Relaxed structures from a DFT study of the reaction O-H* + O-HfCl3* → (O)2HfCl2* + HCl (later ligand exchange; following O-H* + HfCl4 → O-HfCl3* + HCl; the grafted Hf is bonded to two O and one OH of the surface) on hydroxylated monoclinic HfO2(-111), with 2.3 terminal OH and 2.3 bridging OH per nm²

They can include metastable forms and reference structures, such as a clean host or a free molecule. Learned potentials proposed many of the starting structures, and made any amorphous part.

A slab (Cl3H11Hf37O78), relaxed in r2SCAN+rVV10 with the first 45 atoms held:
129
Lattice="11.8704 0 0 -4.9449 11.0328 0 0 0 25" pbc="T T F"
H 5.751 0.775 6.004
H 0.148 4.439 6
H 6.411 8.122 6.001
O 6.536 0.742 6.556
O 0.933 4.409 6.553
O 7.196 8.091 6.554
H 7.313 2.317 6.789
H 1.708 5.995 6.787
H -3.897 9.674 6.787
O 7.827 3.063 7.194
O 2.221 6.74 7.193
O -3.384 10.418 7.194
O 10.59 0.437 7.717
O 4.985 4.115 7.717
O -0.62 7.793 7.717
O 4.18 0.523 7.891
O -1.425 4.201 7.891
O 4.84 7.878 7.891
O 1.743 1.992 8.309
Hf 9.5 2.307 8.263
O 8.008 5.67 8.308
Hf 3.895 5.984 8.263
O 2.403 9.348 8.307
Hf -1.71 9.662 8.263
Hf 6.26 0.164 8.485
O 8.253 0.694 8.528
Hf 3.756 2.563 8.468
Hf 0.655 3.841 8.484
O 2.648 4.372 8.528
Hf -1.849 6.241 8.467
Hf 6.92 7.519 8.484
O -2.957 8.05 8.527
Hf 4.416 9.918 8.467
Hf 0.508 0.409 8.787
Hf 6.774 4.087 8.787
Hf 1.168 7.764 8.787
O 5.817 2.116 9.188
O 0.213 5.793 9.187
O 6.478 9.47 9.187
O -0.556 2.245 9.378
O 5.71 5.923 9.378
O 0.104 9.6 9.378
O 8.502 3.201 9.728
O 2.897 6.879 9.728
O -2.708 10.556 9.728
O 3.71 2.783 10.45
O -1.897 6.455 10.427
O 4.352 10.121 10.431
O 6.612 0.165 10.798
O 1.026 3.827 10.803
O 7.271 7.498 10.77
O 0.2 0.302 10.935
O 6.47 3.969 10.946
O 0.869 7.664 10.942
Hf 5.471 1.991 11.322
Hf -0.099 5.656 11.293
Hf 6.15 9.324 11.285
Hf -0.266 2.284 11.533
Hf 5.996 5.954 11.547
O 4.214 0.41 11.598
O -1.385 4.096 11.569
O 4.881 7.767 11.603
Hf 0.397 9.644 11.562
O 9.614 1.685 11.684
Hf 8.518 3.507 11.736
O 4.029 5.353 11.711
O -1.572 9.037 11.701
Hf -2.704 10.844 11.746
Hf 2.903 7.184 11.766
Hf 8.359 0.105 11.98
Hf 2.78 3.788 12.032
Hf -2.85 7.473 11.969
O 8.034 5.478 12.333
O 1.771 1.788 12.353
O 2.421 9.162 12.375
O 1.638 5.641 12.507
O -3.984 9.291 12.474
O 7.229 1.95 12.554
O -1.061 6.668 12.835
O 5.202 10.354 12.834
O 4.563 2.922 12.941
O -0.273 2.588 13.548
O 5.993 6.246 13.568
O 0.419 10.008 13.601
O 8.853 3.558 13.886
O 3.198 7.23 13.934
O -2.453 10.826 13.899
O 8.039 0.009 14.098
O 2.423 3.696 14.105
O -3.19 7.328 14.061
Hf 1.448 1.686 14.477
Hf 7.739 5.385 14.49
Hf 2.113 9.085 14.577
Hf 7.68 1.981 14.705
O 0.008 5.089 14.732
O 6.249 8.748 14.705
Hf 1.997 5.63 14.81
Hf -1.111 6.881 14.793
Hf -3.649 9.262 14.791
Hf 5.164 10.562 14.792
O 6.535 3.772 14.863
O 0.23 0.096 14.988
Hf 4.498 3.265 14.969
Hf -1.225 3.509 15.031
Hf 5.002 7.16 15.036
O 0.894 7.475 14.997
Hf -0.716 10.756 15.06
O 5.702 1.39 15.265
O 9.695 1.587 15.329
O -1.546 8.883 15.316
O 3.257 1.64 15.363
O 4.069 5.283 15.402
O -2.335 5.342 15.564
O 3.94 9.038 15.583
O 0.426 2.722 16.082
O 6.692 6.388 16.08
O 1.166 10.117 16.153
H 0.952 3.465 16.49
H 7.209 7.111 16.519
O 1.715 5.001 16.719
O -3.896 8.695 16.711
O 7.693 1.762 16.843
H 8.558 1.643 17.247
Hf 6.026 0.684 17.342
H 2.472 4.937 17.308
H -3.159 8.763 17.324
Cl 4.933 2.997 17.648
Cl -1.256 10.887 17.689
Cl 7.057 -0.001 19.341

A slab (Cl2H10Hf37O78), relaxed in r2SCAN+rVV10 with the first 45 atoms held:
127
Lattice="11.8704 0 0 -4.9449 11.0328 0 0 0 25" pbc="T T F"
H 5.751 0.775 6.004
H 0.148 4.439 6
H 6.411 8.122 6.001
O 6.536 0.742 6.556
O 0.933 4.409 6.553
O 7.196 8.091 6.554
H 7.313 2.317 6.789
H 1.708 5.995 6.787
H -3.897 9.674 6.787
O 7.827 3.063 7.194
O 2.221 6.74 7.193
O -3.384 10.418 7.194
O 10.59 0.437 7.717
O 4.985 4.115 7.717
O -0.62 7.793 7.717
O 4.18 0.523 7.891
O -1.425 4.201 7.891
O 4.84 7.878 7.891
O 1.743 1.992 8.309
Hf 9.5 2.307 8.263
O 8.008 5.67 8.308
Hf 3.895 5.984 8.263
O 2.403 9.348 8.307
Hf -1.71 9.662 8.263
Hf 6.26 0.164 8.485
O 8.253 0.694 8.528
Hf 3.756 2.563 8.468
Hf 0.655 3.841 8.484
O 2.648 4.372 8.528
Hf -1.849 6.241 8.467
Hf 6.92 7.519 8.484
O -2.957 8.05 8.527
Hf 4.416 9.918 8.467
Hf 0.508 0.409 8.787
Hf 6.774 4.087 8.787
Hf 1.168 7.764 8.787
O 5.817 2.116 9.188
O 0.213 5.793 9.187
O 6.478 9.47 9.187
O -0.556 2.245 9.378
O 5.71 5.923 9.378
O 0.104 9.6 9.378
O 8.502 3.201 9.728
O 2.897 6.879 9.728
O -2.708 10.556 9.728
O 3.713 2.791 10.45
O -1.895 6.46 10.429
O 4.351 10.129 10.433
O 6.616 0.16 10.792
O 1.027 3.831 10.801
O 7.27 7.501 10.77
O 0.2 0.304 10.938
O 6.469 3.973 10.948
O 0.872 7.657 10.94
Hf 5.478 1.988 11.321
Hf -0.102 5.654 11.297
Hf 6.144 9.327 11.288
Hf -0.265 2.289 11.538
Hf 5.998 5.957 11.549
Hf 0.401 9.636 11.526
O 4.217 0.41 11.593
O -1.388 4.1 11.565
O 4.877 7.766 11.601
O 9.622 1.689 11.7
Hf 8.514 3.509 11.743
O 4.031 5.35 11.724
O -1.573 9.038 11.693
Hf -2.709 10.847 11.741
Hf 2.905 7.179 11.768
Hf 8.358 0.113 11.993
Hf 2.776 3.781 12.034
Hf -2.851 7.477 11.972
O 8.032 5.488 12.338
O 1.78 1.791 12.35
O 2.423 9.155 12.381
O 7.234 1.952 12.541
O 1.639 5.632 12.519
O -3.99 9.29 12.476
O -1.056 6.676 12.845
O 5.191 10.346 12.844
O 4.552 2.91 12.942
O -0.226 2.642 13.541
O 5.998 6.263 13.573
O 0.426 9.989 13.553
O 8.849 3.588 13.896
O 3.19 7.239 13.944
O -2.459 10.831 13.87
O 8.013 0.002 14.111
O 2.441 3.675 14.131
O -3.173 7.35 14.072
Hf 1.455 1.682 14.488
Hf 7.739 5.392 14.501
Hf 2.114 9.086 14.582
Hf 7.712 1.992 14.748
O 0.011 5.111 14.747
O 6.243 8.756 14.732
Hf 1.999 5.632 14.817
Hf -1.11 6.897 14.807
Hf -3.654 9.279 14.797
Hf 5.151 10.577 14.804
O 6.529 3.788 14.893
O 0.235 0.1 14.985
Hf 4.492 3.25 14.958
Hf -1.22 3.513 15.033
Hf 5.003 7.164 15.044
O 0.893 7.491 15.014
Hf -0.673 10.76 14.961
O 5.668 1.411 15.16
O 9.768 1.586 15.193
O 4.075 5.281 15.398
O -1.556 8.941 15.385
O 3.24 1.572 15.468
O -2.33 5.365 15.57
O 3.913 9.043 15.601
O 0.433 2.725 16.085
O 6.687 6.397 16.091
O 0.981 10.153 16.166
H 0.955 3.462 16.501
H 7.199 7.131 16.52
O 1.723 5.023 16.729
O 7.963 8.7 16.72
O 7.769 1.629 16.756
Hf 6.163 0.845 17.238
H 2.479 4.968 17.32
H -3.157 8.694 17.32
Cl 4.826 2.917 17.655
Cl 6.252 0.015 19.448

A slab (Cl2H10Hf37O78), relaxed in r2SCAN+rVV10 with the first 45 atoms held:
127
Lattice="11.8704 0 0 -4.9449 11.0328 0 0 0 25" pbc="T T F"
H 5.751 0.775 6.004
H 0.148 4.439 6
H 6.411 8.122 6.001
O 6.536 0.742 6.556
O 0.933 4.409 6.553
O 7.196 8.091 6.554
H 7.313 2.317 6.789
H 1.708 5.995 6.787
H -3.897 9.674 6.787
O 7.827 3.063 7.194
O 2.221 6.74 7.193
O -3.384 10.418 7.194
O 10.59 0.437 7.717
O 4.985 4.115 7.717
O -0.62 7.793 7.717
O 4.18 0.523 7.891
O -1.425 4.201 7.891
O 4.84 7.878 7.891
O 1.743 1.992 8.309
Hf 9.5 2.307 8.263
O 8.008 5.67 8.308
Hf 3.895 5.984 8.263
O 2.403 9.348 8.307
Hf -1.71 9.662 8.263
Hf 6.26 0.164 8.485
O 8.253 0.694 8.528
Hf 3.756 2.563 8.468
Hf 0.655 3.841 8.484
O 2.648 4.372 8.528
Hf -1.849 6.241 8.467
Hf 6.92 7.519 8.484
O -2.957 8.05 8.527
Hf 4.416 9.918 8.467
Hf 0.508 0.409 8.787
Hf 6.774 4.087 8.787
Hf 1.168 7.764 8.787
O 5.817 2.116 9.188
O 0.213 5.793 9.187
O 6.478 9.47 9.187
O -0.556 2.245 9.378
O 5.71 5.923 9.378
O 0.104 9.6 9.378
O 8.502 3.201 9.728
O 2.897 6.879 9.728
O -2.708 10.556 9.728
O 3.702 2.765 10.435
O -1.906 6.45 10.433
O 4.358 10.124 10.435
O 6.615 0.152 10.792
O 1.009 3.823 10.787
O 7.274 7.502 10.786
O 0.203 0.299 10.937
O 6.473 3.975 10.942
O 0.864 7.658 10.938
Hf 5.493 1.976 11.297
Hf -0.115 5.656 11.295
Hf 6.151 9.332 11.295
Hf -0.269 2.278 11.543
Hf 6 5.955 11.549
O 4.224 0.412 11.612
O -1.385 4.093 11.605
O 4.886 7.766 11.615
Hf 0.389 9.637 11.559
O 9.622 1.683 11.681
O 4.024 5.355 11.677
Hf 2.908 7.169 11.746
O -1.581 9.036 11.684
Hf 8.51 3.497 11.754
Hf -2.698 10.846 11.751
Hf 8.36 0.122 11.992
Hf 2.756 3.796 11.983
Hf -2.85 7.474 11.987
O 2.428 9.149 12.349
O 1.772 1.786 12.353
O 8.037 5.474 12.357
O 7.232 1.951 12.526
O 1.633 5.633 12.493
O -3.973 9.306 12.501
O -1.057 6.681 12.845
O 5.205 10.357 12.845
O 4.556 2.99 12.853
O -0.272 2.562 13.564
O 5.989 6.211 13.581
O 0.384 9.916 13.599
O 8.803 3.533 13.924
O 3.21 7.198 13.915
O -2.39 10.862 13.931
O 2.423 3.674 14.066
O -3.174 7.338 14.086
O 3.08 11.014 14.095
Hf 1.461 1.685 14.497
Hf 7.739 5.36 14.515
Hf 2.143 9.02 14.481
O -0.007 5.069 14.737
O 6.26 8.739 14.737
O 5.606 1.376 14.848
Hf 7.614 1.937 14.819
Hf 4.495 3.214 14.811
Hf 1.99 5.6 14.803
Hf -1.105 6.883 14.809
Hf -3.62 9.275 14.815
Hf 5.161 10.564 14.807
O 0.248 0.089 14.984
Hf -1.254 3.471 15.039
O 6.514 3.767 14.998
Hf 5.012 7.142 15.046
O 0.907 7.439 14.977
Hf -0.632 10.813 15.081
O 9.689 1.557 15.337
O 4.063 5.241 15.407
O -1.536 8.915 15.426
O 3.241 1.69 15.51
O -2.337 5.341 15.573
O 3.924 9.016 15.574
O 0.42 2.711 16.09
O 6.689 6.387 16.103
O 1.165 9.984 16.093
H 0.936 3.454 16.502
H 7.201 7.131 16.516
O 1.696 5.017 16.727
O 7.96 8.699 16.735
O 7.454 1.511 16.82
H 2.469 4.986 17.297
H -3.144 8.695 17.316
Hf 6.616 0.035 17.597
Cl 4.329 0.495 18.111
Cl 3.023 9.958 19.166
